Relaxed structures from a DFT study of anatase TiO2 with 2 Ba for Ti and 2 O vacancies in 8 formula units; lowest arrangement found, stress-free

They can include metastable forms, forms that only their symmetry keeps from distorting, and reference structures, such as a clean host or a free molecule. Many lattices were held, and may come from another functional. Learned potentials proposed many of the starting structures, and made any amorphous part.

A crystal, started in the anatase structure (BaTi3O7), loosely relaxed in PBEsol with the lattice free:
{"group": "P2_1", "cell": {"a": 5.877, "b": 6.337, "c": 10.071, "beta": 93.91}, "sites": [["Ba", "2a", 0.2381, 0.2485, 0.4811], ["O", "2a", 0.0318, 0.195, 0.2176], ["O", "2a", 0.0709, 0.4568, 0.9815], ["O", "2a", 0.1192, 0.8815, 0.401], ["O", "2a", 0.246, 0.7371, 0.1458], ["O", "2a", 0.2639, 0.2975, 0.7532], ["O", "2a", 0.366, 0.8913, 0.8978], ["O", "2a", 0.4878, 0.503, 0.3651], ["Ti", "2a", 0.0274, 0.9038, 0.2324], ["Ti", "2a", 0.1134, 0.7634, 0.9501], ["Ti", "2a", 0.4821, 0.0986, 0.7928]]}

A crystal, started in the anatase structure (BaTi3O7), relaxed in PBEsol with the lattice free:
{"group": "P-1", "cell": {"a": 5.332, "b": 5.533, "c": 10.991, "alpha": 94.07, "beta": 99.01, "gamma": 92.27}, "sites": [["Ba", "2i", 0.1017, 0.2373, 0.6327], ["O", "2i", 0.0385, 0.1011, 0.8558], ["O", "2i", 0.0909, 0.6147, 0.922], ["O", "2i", 0.2337, 0.1078, 0.4183], ["O", "2i", 0.2864, 0.5789, 0.5027], ["O", "2i", 0.2966, 0.5641, 0.2564], ["O", "2i", 0.3802, 0.8047, 0.7432], ["O", "2i", 0.4471, 0.8332, 0.0609], ["Ti", "2i", 0.1617, 0.6568, 0.1073], ["Ti", "2i", 0.2979, 0.8928, 0.8877], ["Ti", "2i", 0.419, 0.3477, 0.3838]]}

A crystal, started in the anatase structure (BaTi3O7), relaxed in r2SCAN+rVV10 with the lattice free:
{"group": "P-1", "cell": {"a": 5.195, "b": 5.517, "c": 10.958, "alpha": 96.45, "beta": 98.39, "gamma": 91.52}, "sites": [["Ba", "2i", 0.1159, 0.239, 0.6403], ["O", "2i", 0.0014, 0.904, 0.1411], ["O", "2i", 0.0786, 0.6139, 0.9175], ["O", "2i", 0.2335, 0.1046, 0.4158], ["O", "2i", 0.2822, 0.5859, 0.5013], ["O", "2i", 0.3316, 0.5651, 0.255], ["O", "2i", 0.3707, 0.8279, 0.7441], ["O", "2i", 0.4817, 0.806, 0.047], ["Ti", "2i", 0.1917, 0.6437, 0.1048], ["Ti", "2i", 0.2809, 0.9004, 0.8904], ["Ti", "2i", 0.4224, 0.3422, 0.3833]]}

A crystal, started in the anatase structure (BaTi3O7), relaxed in LDA with the lattice free:
{"group": "P-1", "cell": {"a": 5.189, "b": 5.468, "c": 10.88, "alpha": 95.36, "beta": 98.91, "gamma": 91.9}, "sites": [["Ba", "2i", 0.111, 0.2395, 0.6375], ["O", "2i", 0.0148, 0.0969, 0.8562], ["O", "2i", 0.083, 0.6146, 0.9193], ["O", "2i", 0.2323, 0.1031, 0.4192], ["O", "2i", 0.2817, 0.5814, 0.5008], ["O", "2i", 0.3182, 0.5642, 0.2568], ["O", "2i", 0.3752, 0.8189, 0.7419], ["O", "2i", 0.4692, 0.8165, 0.0535], ["Ti", "2i", 0.1802, 0.6501, 0.1065], ["Ti", "2i", 0.2883, 0.8961, 0.8884], ["Ti", "2i", 0.4216, 0.3424, 0.3844]]}
